Relaxed structures from a DFT study of the Si vacancy at the Si core of the basal 30° Shockley partial in SiC (P63mc)

They can include metastable forms and reference structures, such as a clean host or a free molecule. Learned potentials proposed many of the starting structures, and made any amorphous part.

The defect in the dipole's cell (C448Si447, charge +1, net moment 1 μB), relaxed in r2SCAN:
895
Lattice="19.1785 -20.1684 -0.681 18.2296 20.1684 0.7312 0 0 12.3107" pbc="T T T"
C 20.722 -0.313 0.027
Si 11.868 0.265 0.048
Si 17.145 0.311 0.036
Si 20.819 -2.203 0.145
C 15.397 -0.33 0.091
Si 27.639 0.601 0.086
C 17.274 -17.956 0.187
Si 20.837 -17.333 0.193
C 20.889 -15.442 0.247
Si 19.103 -4.73 0.236
C 19.055 -2.833 0.166
C 24.434 -2.788 0.203
Si 15.489 -2.22 0.196
Si 26.204 -2.119 0.238
C 15.556 -15.432 0.277
Si 19.116 -14.808 0.256
C 19.142 -12.913 0.289
C 24.503 -12.925 0.316
Si 15.588 -12.286 0.32
Si 20.927 -12.29 0.292
C 15.593 -10.403 0.323
C 20.933 -10.397 0.306
Si 17.369 -9.772 0.303
Si 22.713 -9.763 0.329
C 17.361 -7.879 0.287
C 22.705 -7.859 0.326
Si 15.58 -7.262 0.3
Si 20.916 -7.245 0.291
C 15.561 -5.376 0.274
C 20.896 -5.351 0.252
Si 13.779 -4.757 0.312
Si 24.471 -4.69 0.291
C 13.741 -2.864 0.277
Si 10.248 -2.32 0.337
C 13.808 -12.901 0.356
C 10.257 -10.397 0.421
C 26.288 -10.399 0.39
Si 12.037 -9.776 0.371
C 12.032 -7.895 0.355
Si 10.252 -7.288 0.415
Si 26.285 -7.202 0.406
C 10.248 -5.417 0.42
C 26.279 -5.276 0.382
Si 28.07 -9.762 0.456
C 28.064 -7.844 0.484
Si 8.477 -4.787 0.494
C 8.485 -2.909 0.534
C 31.658 -5.334 0.602
Si 29.88 -4.673 0.555
C 29.907 -2.766 0.625
Si 4.996 -2.223 0.649
Si 8.666 0.247 0.592
C 3.217 -2.847 0.664
Si 31.74 -2.184 0.695
C 5.072 -0.329 0.748
C 31.882 -0.292 0.836
Si 3.324 0.311 0.776
Si 35.421 0.323 0.835
Si 30.172 0.386 0.889
C 3.426 2.202 0.873
Si 7.051 2.787 0.938
C 8.848 2.115 0.99
C 30.241 2.27 0.997
Si 33.748 2.849 0.953
C 7.091 4.686 0.997
Si 5.304 5.338 0.965
Si 7.112 7.862 1.044
Si 28.522 2.982 1.102
C 28.5 4.827 1.147
Si 10.699 5.299 1.124
Si 32.025 5.38 1.058
C 10.69 7.215 1.127
Si 26.721 5.411 1.228
C 26.711 7.286 1.224
Si 12.472 7.857 1.208
Si 28.491 7.9 1.164
C 12.462 9.76 1.219
Si 24.927 10.393 1.223
C 24.928 12.274 1.22
C 24.992 2.277 1.281
C 12.499 4.686 1.26
C 23.186 4.75 1.316
Si 16.078 5.351 1.329
Si 21.405 5.373 1.341
C 16.053 7.247 1.285
C 21.387 7.261 1.307
Si 17.829 7.876 1.305
Si 23.158 7.888 1.282
C 17.817 9.765 1.292
C 23.152 9.767 1.264
Si 14.246 10.395 1.263
Si 19.596 10.397 1.291
C 14.246 12.298 1.283
C 19.601 12.29 1.298
Si 12.465 12.934 1.251
Si 17.825 12.915 1.308
Si 23.158 12.905 1.267
C 17.848 14.805 1.339
C 23.172 14.788 1.299
Si 16.077 15.44 1.339
Si 21.408 15.429 1.335
Si 25.041 0.445 1.355
C 14.342 2.19 1.424
C 19.709 2.213 1.429
Si 12.524 2.787 1.356
Si 17.917 2.837 1.429
Si 23.207 2.877 1.369
C 17.868 4.725 1.359
C 16.126 17.336 1.4
Si 17.92 17.964 1.416
Si 19.805 0.32 1.544
C 18 19.859 1.493
C 18.062 -0.323 1.58
C 23.379 -0.298 1.563
Si 14.452 0.298 1.603
C 19.932 -17.959 1.718
Si 18.17 -17.328 1.735
C 16.393 -2.847 1.735
C 21.734 -2.819 1.709
Si 18.147 -2.212 1.692
Si 23.504 -2.19 1.708
C 12.664 -0.352 1.696
C 18.218 -15.439 1.789
Si 16.451 -14.804 1.818
Si 21.794 -14.815 1.796
C 16.473 -12.912 1.85
C 21.82 -12.915 1.829
Si 18.254 -12.29 1.832
C 18.26 -10.402 1.84
Si 20.038 -9.769 1.841
C 14.693 -7.882 1.847
C 20.029 -7.872 1.83
Si 18.245 -7.254 1.82
C 18.223 -5.365 1.785
C 23.58 -5.329 1.832
Si 16.438 -4.74 1.795
Si 21.779 -4.719 1.786
Si 12.827 -2.235 1.809
Si 12.926 -12.277 1.907
Si 23.607 -12.294 1.853
C 12.927 -10.401 1.902
C 23.61 -10.394 1.874
Si 14.702 -9.772 1.865
Si 25.393 -9.758 1.92
C 25.386 -7.842 1.93
Si 12.911 -7.268 1.882
Si 23.595 -7.231 1.87
C 12.893 -5.381 1.867
Si 11.111 -4.76 1.943
Si 27.168 -4.626 1.938
C 27.146 -2.624 1.885
Si 9.364 -9.78 1.969
C 9.361 -7.904 1.959
Si 7.588 -7.28 2.019
Si 28.957 -7.208 2.04
C 7.596 -5.405 2.043
C 11.066 -2.834 1.95
C 27.949 0.777 2.001
C 28.955 -5.286 2.06
Si 5.836 -4.753 2.103
Si 7.664 -2.261 2.116
Si 28.985 -2.065 2.141
Si 32.575 -4.712 2.161
C 5.874 -2.859 2.162
C 32.621 -2.816 2.228
Si 2.346 -2.21 2.215
C 7.826 -0.369 2.195
Si 34.427 -2.198 2.265
C 2.418 -0.315 2.292
Si 0.666 0.319 2.314
Si 6.025 0.286 2.277
C 34.516 -0.303 2.363
C 29.1 -0.12 2.409
Si 32.761 0.337 2.398
C 6.126 2.174 2.445
Si 4.345 2.819 2.429
C 32.854 2.223 2.488
C 4.396 4.713 2.488
C 27.681 2.174 2.603
Si 9.781 2.728 2.62
Si 31.111 2.873 2.553
C 9.792 4.647 2.627
C 31.133 4.754 2.603
Si 8.002 5.31 2.561
C 8.009 7.225 2.588
Si 29.377 5.411 2.68
C 29.379 7.287 2.695
Si 9.793 7.853 2.656
C 9.785 9.762 2.684
Si 11.566 10.401 2.748
Si 25.904 2.841 2.788
C 25.858 4.73 2.779
Si 13.396 5.331 2.801
Si 24.074 5.367 2.837
C 13.375 7.234 2.762
C 18.724 7.253 2.85
C 24.055 7.257 2.815
Si 15.154 7.869 2.812
Si 20.496 7.88 2.845
Si 25.822 7.893 2.77
C 15.142 9.763 2.808
C 20.487 9.765 2.828
C 25.817 9.767 2.753
Si 16.924 10.396 2.829
Si 22.263 10.397 2.806
C 11.56 12.315 2.776
C 16.927 12.293 2.842
C 22.266 12.285 2.809
Si 15.148 12.92 2.831
Si 20.494 12.912 2.837
C 11.608 2.136 2.898
C 22.357 2.218 2.924
C 15.193 4.714 2.869
C 20.532 4.73 2.891
Si 18.747 5.36 2.89
C 15.17 14.813 2.863
C 20.514 14.799 2.869
Si 18.746 15.435 2.887
C 18.791 17.329 2.944
C 17.04 2.205 2.978
Si 15.239 2.824 2.952
Si 20.574 2.845 2.954
C 15.405 -0.335 3.135
C 20.7 -0.317 3.1
Si 17.149 0.31 3.093
Si 22.438 0.33 3.064
C 19.047 -2.836 3.245
Si 20.807 -2.205 3.225
C 17.272 -17.956 3.265
Si 20.838 -17.333 3.269
C 20.89 -15.442 3.325
Si 19.116 -14.809 3.334
C 15.561 -5.377 3.348
C 20.892 -5.356 3.328
Si 19.099 -4.732 3.314
C 13.742 -2.868 3.334
C 24.428 -2.789 3.292
Si 15.49 -2.223 3.261
Si 11.792 0.255 3.297
C 15.556 -15.433 3.356
C 13.809 -12.904 3.434
C 19.142 -12.913 3.366
C 24.5 -12.922 3.394
Si 15.588 -12.287 3.396
Si 20.927 -12.29 3.369
C 15.592 -10.404 3.397
C 20.932 -10.398 3.383
Si 12.035 -9.779 3.447
Si 17.369 -9.773 3.379
Si 22.713 -9.765 3.406
C 12.031 -7.897 3.432
C 17.361 -7.88 3.363
C 22.704 -7.862 3.403
Si 15.581 -7.263 3.377
Si 20.915 -7.248 3.368
Si 13.781 -4.76 3.385
Si 24.471 -4.702 3.375
Si 26.191 -2.125 3.42
C 10.255 -10.399 3.499
C 26.288 -10.399 3.467
Si 28.07 -9.764 3.533
Si 10.251 -7.29 3.483
Si 26.282 -7.213 3.48
C 10.246 -5.42 3.49
C 26.274 -5.294 3.458
C 28.064 -7.846 3.56
Si 8.474 -4.793 3.583
Si 29.878 -4.663 3.621
C 8.473 -2.92 3.645
Si 10.228 -2.318 3.597
C 31.656 -5.329 3.676
C 3.218 -2.846 3.736
C 29.904 -2.74 3.676
Si 4.998 -2.223 3.718
Si 31.734 -2.17 3.767
C 5.082 -0.328 3.791
Si 3.328 0.311 3.833
Si 8.594 0.262 3.841
C 31.815 -0.281 3.906
Si 35.421 0.323 3.911
C 3.429 2.201 3.947
Si 30.051 0.385 3.985
Si 7.037 2.803 4.023
Si 33.746 2.849 4.033
Si 5.301 5.343 4.043
C 8.813 2.138 4.086
C 30.221 2.249 4.097
C 7.083 4.696 4.077
Si 32.025 5.377 4.137
Si 7.112 7.862 4.121
C 10.218 -0.508 4.16
Si 28.482 2.862 4.18
C 28.48 4.753 4.208
Si 10.7 5.299 4.198
C 10.691 7.215 4.202
Si 28.487 7.897 4.239
C 25.037 2.163 4.339
C 12.504 4.69 4.331
Si 26.719 5.386 4.301
C 26.712 7.27 4.298
Si 12.472 7.856 4.285
C 12.462 9.76 4.295
C 23.152 9.764 4.337
Si 14.245 10.396 4.34
Si 24.927 10.393 4.299
C 24.928 12.275 4.296
Si 12.464 12.937 4.328
Si 23.158 12.905 4.342
Si 12.538 2.797 4.427
Si 23.246 2.829 4.432
C 17.867 4.723 4.437
C 23.201 4.721 4.389
Si 16.077 5.349 4.407
Si 21.415 5.359 4.415
C 16.053 7.246 4.362
C 21.392 7.252 4.383
Si 17.829 7.875 4.382
Si 23.16 7.883 4.355
C 17.817 9.765 4.369
Si 19.596 10.396 4.368
C 14.245 12.3 4.36
C 19.601 12.29 4.376
Si 17.825 12.915 4.385
C 17.848 14.805 4.417
C 23.172 14.788 4.372
Si 16.077 15.44 4.416
Si 21.408 15.429 4.411
Si 25.106 0.229 4.483
C 14.359 2.191 4.497
C 19.707 2.211 4.508
Si 17.916 2.834 4.507
C 16.127 17.336 4.476
Si 17.92 17.964 4.493
C 23.34 -0.323 4.601
Si 19.795 0.317 4.623
C 18 19.859 4.572
C 18.043 -0.323 4.661
Si 14.537 0.297 4.666
C 19.935 -17.96 4.795
Si 18.171 -17.329 4.812
C 16.381 -2.844 4.814
C 21.714 -2.835 4.786
Si 18.139 -2.212 4.771
Si 23.472 -2.202 4.793
C 12.848 -0.367 4.753
C 18.218 -15.439 4.867
Si 16.45 -14.804 4.896
Si 21.791 -14.811 4.875
C 16.472 -12.912 4.928
C 21.818 -12.913 4.907
Si 18.253 -12.29 4.91
Si 23.607 -12.294 4.931
C 18.259 -10.402 4.918
Si 14.706 -9.779 4.942
Si 20.038 -9.77 4.919
C 14.704 -7.896 4.925
C 20.028 -7.873 4.908
Si 18.243 -7.255 4.898
Si 23.594 -7.236 4.947
C 12.926 -5.421 4.944
C 18.22 -5.365 4.864
C 23.576 -5.338 4.909
Si 16.433 -4.739 4.874
Si 21.772 -4.728 4.864
Si 12.872 -2.262 4.882
Si 12.923 -12.28 4.981
C 12.926 -10.402 4.979
C 23.61 -10.395 4.952
Si 9.365 -9.777 5.046
Si 25.393 -9.76 4.998
C 9.364 -7.897 5.037
C 25.386 -7.845 5.008
Si 12.928 -7.289 4.959
Si 11.152 -4.84 5.017
Si 27.185 -4.671 5.008
C 11.166 -3.01 5.02
C 27.196 -2.744 4.952
Si 7.587 -7.282 5.097
Si 28.966 -7.218 5.116
C 7.588 -5.41 5.123
C 28.973 -5.305 5.133
Si 5.827 -4.759 5.181
Si 32.575 -4.714 5.236
C 5.842 -2.872 5.242
Si 7.601 -2.253 5.198
Si 29.023 -2.133 5.237
C 32.622 -2.817 5.297
Si 2.352 -2.21 5.292
Si 34.426 -2.198 5.338
C 7.614 -0.359 5.295
C 2.436 -0.314 5.368
C 34.511 -0.303 5.429
Si 0.674 0.317 5.391
Si 5.928 0.302 5.368
C 29.157 -0.256 5.516
Si 32.755 0.336 5.456
C 6.102 2.188 5.525
Si 4.335 2.831 5.509
C 32.849 2.223 5.564
Si 31.103 2.868 5.631
C 4.389 4.721 5.566
Si 8.004 5.311 5.638
Si 9.8 2.741 5.688
C 9.798 4.654 5.704
C 31.129 4.751 5.679
Si 29.369 5.397 5.738
C 8.009 7.225 5.666
Si 9.793 7.851 5.733
C 27.601 2.346 5.755
C 13.374 7.232 5.84
C 29.375 7.277 5.76
Si 25.819 7.892 5.842
C 9.786 9.76 5.761
C 25.817 9.767 5.828
Si 11.568 10.397 5.826
C 10.245 -0.516 5.9
Si 25.848 2.885 5.871
C 15.192 4.713 5.949
C 25.823 4.761 5.854
Si 13.394 5.328 5.882
Si 24.058 5.382 5.913
C 18.725 7.252 5.926
C 24.046 7.267 5.892
Si 15.154 7.867 5.889
Si 20.498 7.879 5.92
C 15.142 9.762 5.884
C 20.487 9.765 5.904
Si 16.924 10.395 5.906
Si 22.263 10.396 5.882
C 11.567 12.308 5.853
C 16.927 12.292 5.919
C 22.267 12.286 5.885
Si 15.149 12.919 5.909
Si 20.494 12.913 5.914
C 15.171 14.812 5.939
C 20.515 14.8 5.946
C 11.639 2.155 5.957
C 22.374 2.215 6
Si 15.236 2.823 6.033
Si 20.586 2.842 6.027
C 20.536 4.728 5.967
Si 18.75 5.358 5.966
Si 18.747 15.436 5.964
C 18.794 17.331 6.022
C 25.958 -0.317 6.067
Si 22.455 0.325 6.131
Si 27.59 0.538 6.143
C 17.038 2.205 6.06
C 15.397 -0.331 6.247
C 20.708 -0.317 6.176
Si 11.869 0.265 6.204
Si 17.146 0.311 6.192
C 17.27 -17.956 6.341
Si 20.837 -17.333 6.348
C 19.046 -2.837 6.323
Si 20.807 -2.206 6.303
C 15.553 -15.434 6.432
C 20.889 -15.442 6.403
Si 19.116 -14.809 6.412
C 19.142 -12.913 6.444
Si 20.926 -12.29 6.447
C 17.361 -7.88 6.443
Si 20.915 -7.249 6.447
C 15.561 -5.377 6.43
C 20.892 -5.358 6.409
Si 19.099 -4.733 6.392
C 13.741 -2.864 6.432
C 24.425 -2.811 6.362
Si 15.489 -2.22 6.352
Si 26.207 -2.162 6.406
C 13.806 -12.904 6.511
C 24.502 -12.925 6.472
Si 15.586 -12.288 6.475
C 15.592 -10.404 6.478
C 20.932 -10.398 6.461
C 26.288 -10.4 6.546
Si 12.036 -9.778 6.526
Si 17.369 -9.773 6.458
Si 22.713 -9.765 6.485
C 12.031 -7.896 6.51
C 22.704 -7.862 6.483
Si 15.58 -7.262 6.455
C 26.276 -5.303 6.534
Si 13.779 -4.757 6.468
Si 24.467 -4.707 6.452
Si 10.248 -2.32 6.492
C 10.257 -10.401 6.574
Si 28.071 -9.765 6.61
C 28.067 -7.849 6.637
Si 10.251 -7.289 6.569
Si 26.283 -7.216 6.56
C 10.248 -5.417 6.575
Si 8.477 -4.788 6.649
Si 29.893 -4.693 6.706
C 8.485 -2.909 6.69
Si 8.667 0.247 6.747
C 31.669 -5.344 6.754
C 3.217 -2.847 6.82
C 29.936 -2.795 6.765
Si 4.996 -2.224 6.804
Si 31.752 -2.186 6.846
C 5.072 -0.329 6.903
Si 3.324 0.311 6.931
C 31.877 -0.294 6.986
Si 35.414 0.323 6.986
C 3.426 2.202 7.028
Si 30.146 0.349 7.062
C 8.848 2.115 7.145
Si 7.051 2.787 7.094
Si 33.742 2.847 7.108
Si 5.304 5.338 7.12
C 30.206 2.243 7.169
C 7.091 4.686 7.153
Si 32.02 5.377 7.213
Si 7.112 7.862 7.199
Si 28.486 2.965 7.277
C 28.491 4.816 7.299
Si 10.699 5.298 7.279
C 10.69 7.215 7.282
Si 28.487 7.894 7.314
C 12.499 4.685 7.415
Si 26.711 5.404 7.376
C 16.054 7.247 7.439
C 26.707 7.282 7.374
Si 12.472 7.856 7.363
Si 23.156 7.89 7.433
C 12.463 9.758 7.373
C 17.818 9.765 7.446
C 23.151 9.768 7.415
Si 14.247 10.392 7.418
Si 19.596 10.396 7.445
Si 24.927 10.393 7.376
C 14.25 12.295 7.438
C 24.928 12.274 7.374
Si 12.471 12.928 7.406
Si 23.157 12.904 7.421
C 25.005 2.239 7.456
Si 12.525 2.787 7.511
Si 23.229 2.859 7.52
C 17.87 4.725 7.513
C 23.187 4.743 7.47
Si 16.079 5.35 7.483
Si 21.408 5.368 7.494
C 21.387 7.258 7.462
Si 17.829 7.876 7.458
C 19.601 12.29 7.452
Si 17.825 12.915 7.462
C 17.848 14.805 7.493
C 23.172 14.787 7.454
Si 16.076 15.44 7.493
Si 21.408 15.429 7.49
Si 25.072 0.348 7.603
C 14.343 2.19 7.58
C 19.714 2.212 7.583
Si 17.921 2.836 7.583
C 16.124 17.337 7.552
Si 17.918 17.964 7.569
C 17.995 19.859 7.646
C 18.063 -0.323 7.738
C 23.347 -0.306 7.695
Si 19.809 0.319 7.7
Si 18.146 -2.212 7.849
Si 14.453 0.298 7.759
C 19.932 -17.96 7.872
Si 18.17 -17.328 7.888
C 18.217 -15.439 7.944
C 18.223 -5.366 7.942
Si 21.777 -4.723 7.942
C 16.392 -2.847 7.892
C 21.726 -2.827 7.863
Si 23.495 -2.191 7.863
C 12.664 -0.352 7.852
Si 16.45 -14.804 7.971
Si 21.794 -14.815 7.952
C 16.472 -12.912 8.004
C 21.82 -12.916 7.984
Si 18.253 -12.29 7.987
Si 23.607 -12.294 8.009
C 18.26 -10.402 7.996
C 23.61 -10.395 8.03
Si 14.702 -9.772 8.02
Si 20.038 -9.769 7.997
C 14.693 -7.882 8.003
C 20.029 -7.873 7.987
Si 12.912 -7.268 8.037
Si 18.245 -7.255 7.976
Si 23.595 -7.235 8.028
C 12.893 -5.381 8.022
C 23.578 -5.338 7.99
Si 16.438 -4.741 7.952
C 27.205 -2.727 8.005
Si 12.827 -2.235 7.964
Si 12.925 -12.274 8.06
C 12.927 -10.399 8.057
Si 9.365 -9.78 8.123
Si 25.393 -9.76 8.077
C 9.362 -7.904 8.113
C 25.387 -7.847 8.088
Si 11.112 -4.76 8.098
Si 27.191 -4.661 8.08
C 11.066 -2.834 8.106
Si 7.588 -7.28 8.173
Si 28.966 -7.222 8.196
C 7.596 -5.405 8.198
C 28.974 -5.313 8.215
Si 5.836 -4.753 8.258
Si 32.578 -4.718 8.318
C 5.874 -2.859 8.317
Si 7.663 -2.261 8.271
Si 29.052 -2.155 8.309
C 32.626 -2.82 8.385
Si 2.345 -2.21 8.369
Si 34.428 -2.199 8.421
C 7.826 -0.369 8.35
C 2.416 -0.315 8.446
Si 6.024 0.286 8.432
C 34.517 -0.304 8.517
Si 0.664 0.318 8.468
Si 27.637 0.548 8.506
C 29.274 -0.288 8.61
Si 32.762 0.333 8.552
C 6.126 2.174 8.6
C 32.848 2.222 8.642
Si 4.345 2.819 8.584
C 4.396 4.713 8.643
Si 31.099 2.866 8.708
Si 8.002 5.31 8.716
C 8.008 7.224 8.743
C 27.625 2.367 8.845
Si 9.781 2.728 8.776
C 9.793 4.647 8.782
C 31.128 4.752 8.757
Si 29.374 5.416 8.831
C 29.377 7.291 8.846
Si 9.793 7.852 8.811
C 9.786 9.76 8.839
C 25.83 4.786 8.939
C 13.376 7.233 8.917
Si 25.819 7.898 8.921
C 25.816 9.77 8.906
Si 11.569 10.395 8.904
C 11.568 12.305 8.931
Si 25.86 2.918 8.961
C 15.194 4.714 9.023
C 20.531 4.733 9.047
Si 13.396 5.331 8.956
Si 18.747 5.36 9.045
Si 24.057 5.394 8.991
C 18.722 7.254 9.005
C 24.044 7.276 8.97
Si 15.155 7.868 8.967
Si 20.494 7.882 8.998
C 15.143 9.761 8.963
C 20.486 9.767 8.982
Si 16.925 10.395 8.984
Si 22.262 10.398 8.96
C 16.929 12.292 8.997
C 22.266 12.286 8.963
Si 15.15 12.917 8.987
Si 20.494 12.913 8.992
C 15.174 14.811 9.018
C 20.513 14.799 9.024
Si 18.746 15.435 9.042
C 11.608 2.136 9.053
C 17.042 2.205 9.132
C 22.365 2.226 9.084
Si 15.241 2.825 9.107
Si 20.581 2.847 9.108
C 18.79 17.33 9.099
C 26.064 -0.25 9.168
Si 17.152 0.311 9.25
Si 22.455 0.334 9.213
C 15.407 -0.334 9.292
C 20.71 -0.313 9.262
C 17.274 -17.956 9.418
Si 20.838 -17.334 9.424
C 19.05 -2.834 9.402
C 24.447 -2.789 9.434
Si 15.49 -2.223 9.418
Si 20.813 -2.202 9.38
C 15.557 -15.432 9.509
C 20.889 -15.442 9.48
Si 19.116 -14.809 9.488
C 19.142 -12.913 9.521
C 24.5 -12.922 9.549
Si 20.927 -12.29 9.525
C 20.932 -10.398 9.539
Si 17.369 -9.772 9.535
C 17.361 -7.879 9.52
Si 15.581 -7.262 9.533
Si 20.916 -7.247 9.525
C 15.562 -5.376 9.504
C 20.894 -5.354 9.487
Si 13.781 -4.759 9.54
Si 19.101 -4.731 9.47
Si 24.477 -4.693 9.525
C 13.742 -2.868 9.49
Si 26.234 -2.121 9.465
Si 11.792 0.255 9.452
C 13.809 -12.9 9.587
Si 15.588 -12.286 9.55
C 15.593 -10.403 9.553
C 26.288 -10.399 9.624
Si 12.037 -9.775 9.602
Si 22.713 -9.764 9.563
C 12.032 -7.894 9.587
C 22.705 -7.862 9.561
Si 10.252 -7.29 9.638
Si 26.285 -7.21 9.636
C 10.246 -5.419 9.646
C 26.281 -5.295 9.61
C 10.257 -10.393 9.654
Si 28.071 -9.765 9.689
C 28.066 -7.849 9.717
Si 8.474 -4.793 9.738
C 31.667 -5.344 9.834
Si 29.89 -4.693 9.79
C 8.473 -2.92 9.8
Si 10.227 -2.318 9.753
C 3.217 -2.846 9.891
C 29.929 -2.793 9.86
Si 4.997 -2.223 9.873
Si 31.745 -2.181 9.932
C 5.081 -0.328 9.946
Si 3.328 0.311 9.988
Si 8.593 0.262 9.996
C 31.855 -0.287 10.086
Si 35.424 0.323 10.066
C 3.428 2.201 10.102
Si 30.101 0.364 10.161
C 8.813 2.139 10.242
Si 7.037 2.803 10.179
Si 33.749 2.849 10.183
C 7.083 4.696 10.232
Si 5.301 5.343 10.199
C 10.218 -0.508 10.315
C 30.212 2.248 10.253
Si 32.025 5.382 10.287
Si 7.112 7.862 10.277
Si 28.484 2.929 10.366
C 28.489 4.801 10.384
Si 10.7 5.299 10.354
C 10.691 7.215 10.358
Si 12.473 7.855 10.441
Si 28.489 7.906 10.394
C 25.007 2.266 10.534
C 12.505 4.69 10.486
C 23.185 4.752 10.549
Si 26.719 5.418 10.456
C 16.052 7.246 10.518
C 21.385 7.262 10.54
C 26.712 7.292 10.454
Si 17.828 7.876 10.537
Si 23.155 7.895 10.511
C 12.463 9.757 10.452
C 17.817 9.765 10.525
C 23.151 9.772 10.494
Si 14.247 10.392 10.496
Si 19.596 10.397 10.523
Si 24.928 10.395 10.454
C 14.25 12.295 10.516
C 19.601 12.29 10.531
C 24.929 12.276 10.451
Si 12.47 12.927 10.484
Si 17.825 12.915 10.541
Si 23.158 12.905 10.498
C 23.172 14.788 10.527
Si 12.538 2.797 10.582
Si 23.228 2.87 10.596
C 17.867 4.724 10.592
Si 16.077 5.349 10.562
Si 21.405 5.373 10.572
C 17.848 14.805 10.572
Si 16.077 15.44 10.572
Si 21.408 15.429 10.566
C 16.126 17.335 10.633
Si 17.92 17.964 10.649
Si 25.134 0.387 10.667
C 14.359 2.192 10.652
C 19.708 2.214 10.663
Si 17.916 2.836 10.662
C 18.001 19.859 10.727
C 18.049 -0.321 10.819
C 23.39 -0.287 10.766
Si 14.537 0.298 10.821
Si 19.802 0.321 10.777
C 21.737 -2.818 10.937
Si 18.143 -2.21 10.927
Si 23.506 -2.178 10.932
C 12.848 -0.367 10.908
C 19.935 -17.961 10.95
Si 18.172 -17.329 10.967
C 18.218 -15.439 11.022
Si 16.451 -14.803 11.049
Si 21.791 -14.811 11.03
C 18.221 -5.364 11.02
Si 16.434 -4.738 11.03
Si 21.782 -4.718 11.017
C 16.384 -2.843 10.971
Si 12.872 -2.262 11.038
C 16.472 -12.911 11.082
C 21.819 -12.913 11.062
Si 12.928 -12.273 11.137
Si 18.253 -12.289 11.065
Si 23.607 -12.293 11.087
C 12.929 -10.397 11.134
C 18.259 -10.401 11.073
C 23.611 -10.394 11.108
Si 14.708 -9.777 11.098
Si 20.038 -9.769 11.075
C 14.704 -7.894 11.08
C 20.028 -7.871 11.065
Si 12.929 -7.287 11.115
Si 18.244 -7.253 11.054
Si 23.596 -7.23 11.103
C 12.926 -5.42 11.1
C 23.582 -5.331 11.064
C 27.191 -2.714 11.09
Si 9.367 -9.774 11.203
Si 25.394 -9.757 11.155
C 9.364 -7.895 11.193
C 25.389 -7.839 11.166
Si 11.152 -4.84 11.172
Si 27.186 -4.647 11.157
C 11.166 -3.01 11.175
Si 7.587 -7.282 11.253
Si 28.963 -7.217 11.274
C 7.588 -5.409 11.279
C 28.968 -5.308 11.296
Si 5.826 -4.759 11.337
Si 32.576 -4.718 11.395
C 5.841 -2.872 11.397
Si 7.6 -2.253 11.353
Si 2.353 -2.21 11.447
Si 29.017 -2.127 11.387
C 32.624 -2.821 11.463
Si 34.429 -2.199 11.499
C 7.614 -0.359 11.45
C 2.436 -0.315 11.524
Si 0.674 0.317 11.546
Si 5.928 0.302 11.523
C 34.526 -0.304 11.593
Si 32.778 0.337 11.618
C 29.155 -0.236 11.686
C 6.101 2.188 11.68
C 32.861 2.225 11.716
Si 4.334 2.831 11.664
C 4.389 4.721 11.721
Si 9.8 2.741 11.843
Si 31.121 2.881 11.773
C 31.136 4.762 11.83
Si 8.004 5.311 11.793
C 8.009 7.225 11.821
C 27.601 2.379 11.921
C 9.798 4.654 11.859
Si 29.382 5.424 11.899
C 29.38 7.296 11.922
Si 9.793 7.852 11.889
C 9.786 9.761 11.918
Si 25.857 2.95 12.024
C 25.828 4.804 12.018
Si 13.393 5.328 12.037
C 13.374 7.232 11.997
C 24.044 7.28 12.048
Si 15.153 7.867 12.045
Si 25.82 7.9 12.001
C 15.142 9.762 12.041
C 25.818 9.773 11.986
Si 11.568 10.397 11.982
Si 22.263 10.398 12.04
C 11.565 12.308 12.009
C 22.268 12.287 12.042
C 10.244 -0.516 12.055
C 11.639 2.155 12.112
C 15.191 4.714 12.105
C 20.532 4.734 12.125
Si 18.747 5.361 12.122
Si 24.054 5.402 12.069
C 18.723 7.254 12.083
Si 20.495 7.884 12.077
C 20.487 9.768 12.061
Si 16.924 10.395 12.062
C 16.928 12.292 12.075
Si 15.149 12.918 12.065
Si 20.494 12.913 12.071
C 15.172 14.811 12.097
C 20.515 14.8 12.102
Si 18.748 15.436 12.12
C 17.038 2.206 12.214
C 22.364 2.23 12.159
Si 15.236 2.824 12.188
Si 20.576 2.848 12.185
C 18.795 17.331 12.178
C 26.008 -0.255 12.268
Si 22.464 0.345 12.271
